Relaxed point defects in BaLa2O4 (Fd-3m)

Each is one defect in a periodic cell, named by the atoms that it adds and removes. Nearby atoms may have rearranged, and its site needn't be the most stable one. Unless it was free, the lattice is the bulk crystal's, which may come from another functional.

K in place of one La atom (Ba8KLa15O32, charge -2), loosely relaxed in r2SCAN:
56
Lattice="0 0 10.494 0 -10.494 0 10.494 0 0" pbc="T T T"
La 7.858 -7.861 0.008
La 10.488 -5.25 0.009
La 2.621 -2.633 0.013
La 5.241 -0.004 0.01
O 7.689 -10.303 0.205
O 5.455 -8.099 0.191
O 2.39 -5.036 0.192
O 0.181 -2.801 0.194
Ba 6.548 -3.938 1.244
Ba 1.303 -9.188 1.315
O 5.453 -10.307 2.407
O 7.701 -8.06 2.443
O 0.171 -5.036 2.407
O 2.427 -2.785 2.445
O 4.99 -5.494 2.508
La 10.489 -2.634 2.628
La 7.857 0.001 2.643
La 5.253 -7.832 2.669
La 2.652 -5.236 2.665
O 2.794 -7.69 2.81
O 8.056 -2.433 2.79
O 10.296 -0.193 2.806
Ba 9.25 -6.557 3.95
Ba 3.94 -1.235 3.95
O 4.987 -7.993 5.006
O 2.491 -5.499 5.002
O 10.308 -2.396 5.036
O 8.091 -0.188 5.045
La 7.828 -2.662 5.239
La 10.487 -10.49 5.256
La 2.651 -7.836 5.268
K 5.245 -5.247 5.253
O 2.391 -10.314 5.469
O 0.173 -8.094 5.473
O 7.989 -5 5.509
O 5.491 -2.502 5.51
Ba 6.548 -9.259 6.557
Ba 1.228 -3.941 6.563
O 0.184 -10.301 7.706
O 2.428 -8.059 7.717
O 7.686 -2.806 7.7
La 7.831 -5.261 7.845
La 5.229 -2.662 7.846
La 2.624 -10.493 7.874
La 10.488 -7.864 7.876
O 5.493 -4.999 8.004
O 8.054 -7.712 8.071
O 10.307 -5.461 8.106
O 2.78 -2.434 8.071
O 5.029 -0.183 8.105
Ba 9.178 -1.307 9.193
Ba 3.933 -6.554 9.27
O 10.295 -7.698 10.315
O 8.091 -5.461 10.324
O 5.023 -2.4 10.323
O 2.792 -0.195 10.311

K in place of one La atom (Ba8KLa15O32), loosely relaxed in r2SCAN:
56
Lattice="0 0 10.494 0 -10.494 0 10.494 0 0" pbc="T T T"
La 5.223 -10.453 0.05
O 7.681 -10.282 0.103
La 2.683 -2.623 0.053
O 0.238 -2.836 0.192
O 5.48 -7.998 0.307
O 2.465 -5.068 0.262
Ba 1.322 -9.104 1.329
Ba 6.642 -3.928 1.363
O 7.855 -8.143 2.354
O 0.204 -5.118 2.382
La 7.958 -10.491 2.542
O 5.518 -10.233 2.47
O 2.489 -2.873 2.496
La 0.026 -2.601 2.619
O 8.146 -2.346 2.643
La 2.469 -5.267 2.717
La 5.379 -7.913 2.786
O 2.952 -7.613 2.8
O 10.398 -0.215 2.813
O 6.276 -5.683 3.339
Ba 9.136 -6.564 3.859
Ba 3.909 -1.172 3.961
O 7.148 -4.809 4.201
O 2.386 -5.536 5.006
O 10.189 -2.498 5.017
O 8.028 -0.263 4.981
O 4.934 -8.068 5.072
La 7.708 -2.582 5.115
La 2.594 -7.9 5.265
La 10.448 -0.041 5.275
O 0.076 -8.137 5.418
O 2.323 -10.348 5.508
K 4.953 -5.248 5.544
O 5.423 -2.427 5.565
Ba 6.537 -9.323 6.587
Ba 1.242 -3.878 6.583
O 7.694 -2.884 7.543
O 0.12 -10.323 7.707
O 2.366 -8.065 7.695
La 10.441 -7.876 7.818
La 5.23 -2.596 7.906
La 2.573 -0.001 7.925
O 7.999 -7.625 8.01
O 10.236 -5.431 8.026
La 7.781 -5.229 8.024
O 5.491 -4.962 8.111
O 2.804 -2.431 8.131
O 4.99 -0.147 8.175
Ba 9.165 -1.392 9.175
Ba 3.914 -6.617 9.255
O 10.304 -7.655 10.262
O 8.109 -5.381 10.289
La 0.059 -5.245 10.434
O 5.084 -2.358 10.421
O 2.793 -0.176 10.376
La 7.877 -7.897 10.474

K in place of one La atom (Ba8KLa15O32, charge +2, atomic moments summing to 1.7 μB), loosely relaxed in r2SCAN:
56
Lattice="0 0 10.494 0 -10.494 0 10.494 0 0" pbc="T T T"
La 5.222 -10.429 0.024
O 7.673 -10.293 0.132
La 2.632 -2.578 0.054
O 0.205 -2.84 0.205
O 5.49 -7.974 0.346
O 2.495 -5.052 0.275
Ba 6.61 -3.872 1.182
Ba 1.325 -9.143 1.331
O 7.824 -8.168 2.397
O 0.226 -5.124 2.362
O 5.496 -10.246 2.471
O 2.44 -2.868 2.489
La 7.938 -0.03 2.539
La 10.485 -2.64 2.616
La 2.48 -5.268 2.683
O 8.041 -2.454 2.724
La 5.361 -7.958 2.77
O 2.948 -7.614 2.8
O 10.351 -0.251 2.805
O 6.274 -5.508 3.35
Ba 9.293 -6.657 3.827
Ba 3.909 -1.228 3.934
O 7.171 -4.938 4.242
O 2.345 -5.528 4.973
O 10.146 -2.51 5.038
O 8.028 -0.241 4.994
O 4.989 -7.91 5.064
La 7.72 -2.522 5.192
La 2.615 -7.905 5.254
La 10.467 -0.037 5.258
O 0.137 -8.155 5.416
O 2.363 -10.325 5.471
O 5.432 -2.508 5.548
K 4.88 -5.212 5.614
Ba 6.541 -9.259 6.582
Ba 1.206 -3.868 6.594
O 7.685 -2.883 7.578
O 0.151 -10.317 7.682
O 2.392 -8.059 7.677
La 10.456 -7.887 7.832
La 2.586 -10.485 7.907
La 5.226 -2.586 7.922
O 8.016 -7.636 8.036
O 10.221 -5.432 8.016
La 7.793 -5.245 8.038
O 2.8 -2.432 8.12
O 5.012 -0.156 8.148
O 5.509 -4.954 8.165
Ba 9.181 -1.354 9.163
Ba 3.919 -6.634 9.283
O 10.316 -7.662 10.279
O 8.126 -5.398 10.292
O 2.796 -0.161 10.34
La 0.058 -5.254 10.435
O 5.057 -2.327 10.384
La 7.906 -7.903 10.488

K in place of one La atom (Ba8KLa15O32, charge +4), loosely relaxed in r2SCAN:
56
Lattice="0 0 10.494 0 -10.494 0 10.494 0 0" pbc="T T T"
La 5.237 -10.449 0.039
La 2.655 -2.607 0.043
O 7.679 -10.263 0.148
O 0.216 -2.835 0.203
O 5.478 -7.985 0.341
O 2.477 -5.051 0.28
Ba 6.613 -3.881 1.222
Ba 1.322 -9.128 1.337
O 7.804 -8.148 2.446
O 0.216 -5.089 2.381
La 7.953 -10.489 2.547
O 5.498 -10.245 2.463
O 2.462 -2.873 2.477
La 0.017 -2.618 2.609
La 2.472 -5.258 2.7
O 8.052 -2.34 2.699
La 5.333 -7.954 2.761
O 2.93 -7.597 2.812
O 10.362 -0.229 2.825
O 6.311 -5.603 3.285
Ba 9.273 -6.613 3.892
Ba 3.912 -1.217 3.937
O 7.187 -4.896 4.124
O 2.36 -5.547 4.993
O 10.15 -2.504 5.03
O 8.038 -0.259 4.997
O 4.956 -7.989 5.05
La 7.729 -2.554 5.154
La 2.591 -7.907 5.274
La 10.452 -0.043 5.279
O 0.126 -8.155 5.44
O 2.341 -10.337 5.494
K 4.934 -5.246 5.565
O 5.448 -2.474 5.552
Ba 6.55 -9.287 6.58
Ba 1.218 -3.865 6.59
O 7.694 -2.913 7.554
O 0.139 -10.312 7.699
O 2.384 -8.087 7.706
La 10.458 -7.885 7.852
La 5.223 -2.598 7.903
La 2.571 -0.006 7.927
O 8.008 -7.629 8.036
O 10.223 -5.441 8.013
La 7.806 -5.243 8.021
O 5.51 -4.946 8.134
O 2.793 -2.422 8.117
O 5.014 -0.171 8.163
Ba 9.159 -1.376 9.163
Ba 3.915 -6.623 9.271
O 10.293 -7.651 10.294
O 8.115 -5.401 10.276
La 0.041 -5.242 10.445
O 5.077 -2.342 10.356
O 2.81 -0.181 10.353
La 7.883 -7.871 10.482

K in place of one La atom (Ba8KLa15O32, charge -1, atomic moments summing to 0.9 μB), loosely relaxed in r2SCAN:
56
Lattice="0 0 10.494 0 -10.494 0 10.494 0 0" pbc="T T T"
La 7.87 -7.875 0.001
La -0.001 -5.253 0.007
La 2.623 -2.614 0.005
La 5.241 -0.001 0.003
O 7.688 -10.302 0.193
O 5.458 -8.097 0.194
O 2.401 -5.039 0.204
O 0.193 -2.806 0.194
Ba 6.552 -3.93 1.23
Ba 1.305 -9.18 1.319
O 5.456 -10.299 2.4
O 7.706 -8.059 2.439
O 0.196 -5.038 2.404
O 2.435 -2.785 2.436
O 4.992 -5.496 2.497
La 0 -2.622 2.623
La 7.866 -0.004 2.616
La 5.257 -7.842 2.655
La 2.664 -5.235 2.656
O 2.808 -7.683 2.813
O 8.062 -2.435 2.79
O 10.297 -0.194 2.807
Ba 9.284 -6.565 3.93
Ba 3.943 -1.222 3.934
O 4.996 -7.998 5
O 2.477 -5.503 4.994
O 10.296 -2.394 5.042
O 8.092 -0.201 5.041
La 7.824 -2.653 5.24
La 0 -10.489 5.252
La 2.668 -7.841 5.264
K 5.245 -5.245 5.251
O 2.402 -10.295 5.459
O 0.198 -8.092 5.46
O 8.023 -4.992 5.509
O 5.497 -2.493 5.503
Ba 6.551 -9.274 6.564
Ba 1.207 -3.935 6.563
O 0.193 -10.301 7.697
O 2.434 -8.06 7.712
O 7.675 -2.81 7.692
La 7.828 -5.261 7.846
La 5.221 -2.654 7.848
La 2.623 -10.491 7.883
La 0 -7.874 7.879
O 5.5 -4.998 8.006
O 8.059 -7.71 8.063
O 10.299 -5.456 8.104
O 2.772 -2.435 8.06
O 5.032 -0.194 8.099
Ba 9.181 -1.312 9.186
Ba 3.939 -6.561 9.273
O 10.298 -7.695 10.306
O 8.092 -5.451 10.299
O 5.032 -2.399 10.306
O 2.795 -0.19 10.306

K in place of one La atom (Ba8KLa15O32, charge +1, atomic moments summing to 0.9 μB), loosely relaxed in r2SCAN:
56
Lattice="0 0 10.494 0 -10.494 0 10.494 0 0" pbc="T T T"
La 5.226 -10.441 0.026
O 7.687 -10.274 0.121
La 2.644 -2.616 0.051
O 0.209 -2.839 0.207
O 5.491 -7.983 0.328
O 2.471 -5.059 0.257
Ba 6.605 -3.88 1.227
Ba 1.321 -9.138 1.324
O 7.84 -8.163 2.402
O 0.202 -5.137 2.378
O 5.505 -10.252 2.479
O 2.455 -2.888 2.501
La 7.955 -0.018 2.534
La 0.013 -2.638 2.627
La 2.46 -5.283 2.698
O 8.062 -2.4 2.686
La 5.351 -7.971 2.773
O 2.954 -7.64 2.797
O 10.371 -0.249 2.798
O 6.348 -5.626 3.357
Ba 9.245 -6.633 3.859
Ba 3.905 -1.234 3.955
O 7.168 -4.836 4.17
O 2.367 -5.541 4.989
O 10.174 -2.504 5.016
O 8.027 -0.234 4.988
O 4.979 -7.922 5.073
La 7.716 -2.513 5.178
La 2.61 -7.887 5.274
La 10.476 -0.046 5.259
O 0.108 -8.148 5.419
O 2.354 -10.338 5.489
O 5.419 -2.52 5.544
K 4.899 -5.22 5.59
Ba 6.536 -9.265 6.589
Ba 1.234 -3.88 6.582
O 7.692 -2.86 7.565
O 0.133 -10.314 7.685
O 2.368 -8.064 7.69
La 10.447 -7.871 7.838
La 2.58 -10.493 7.914
La 5.215 -2.599 7.896
O 7.998 -7.618 8.032
O 10.231 -5.432 8.024
La 7.79 -5.222 8.044
O 5.503 -4.951 8.137
O 2.8 -2.429 8.133
O 5.001 -0.143 8.155
Ba 9.183 -1.359 9.171
Ba 3.914 -6.619 9.26
O 10.3 -7.662 10.279
O 8.111 -5.377 10.3
La 0.065 -5.251 10.429
O 5.065 -2.341 10.399
O 2.803 -0.174 10.361
La 7.887 -7.882 10.48

K in place of one La atom (Ba8KLa15O32, charge +3, atomic moments summing to 2.6 μB), loosely relaxed in r2SCAN:
56
Lattice="0 0 10.494 0 -10.494 0 10.494 0 0" pbc="T T T"
La 5.225 -10.449 0.026
La 7.944 -7.917 0.007
O 7.671 -10.298 0.138
La 2.618 -2.557 0.055
O 0.199 -2.83 0.203
O 2.506 -5.043 0.302
O 5.476 -7.949 0.393
Ba 6.612 -3.886 1.188
Ba 1.332 -9.157 1.335
O 7.827 -8.168 2.392
O 0.223 -5.125 2.361
O 5.489 -10.249 2.459
O 2.422 -2.852 2.479
La 7.928 -0.036 2.548
La 10.469 -2.639 2.6
La 5.37 -7.964 2.746
La 2.486 -5.257 2.682
O 8.038 -2.464 2.737
O 2.952 -7.614 2.802
O 10.337 -0.254 2.811
O 6.276 -5.516 3.369
Ba 9.276 -6.647 3.829
Ba 3.905 -1.228 3.91
O 7.15 -4.933 4.243
O 5.012 -7.925 5.02
O 2.316 -5.517 4.96
O 8.036 -0.238 5
O 10.096 -2.519 5.061
La 2.578 -7.919 5.232
La 7.727 -2.519 5.196
La 10.467 -0.026 5.252
O 0.16 -8.15 5.393
O 2.368 -10.323 5.456
O 5.448 -2.483 5.547
K 4.862 -5.207 5.63
Ba 6.566 -9.28 6.587
Ba 1.193 -3.869 6.602
O 2.419 -8.048 7.646
O 7.675 -2.895 7.583
O 0.167 -10.304 7.668
La 10.473 -7.882 7.834
La 2.589 -10.485 7.893
O 8.041 -7.657 8.039
O 10.221 -5.432 8.019
La 7.791 -5.258 8.031
La 5.228 -2.599 7.959
O 2.799 -2.427 8.118
O 5.023 -0.162 8.148
O 5.511 -4.961 8.2
Ba 9.186 -1.34 9.137
Ba 3.903 -6.617 9.304
O 10.331 -7.663 10.273
O 8.137 -5.415 10.291
O 2.803 -0.154 10.327
La 0.051 -5.243 10.44
O 5.057 -2.326 10.384
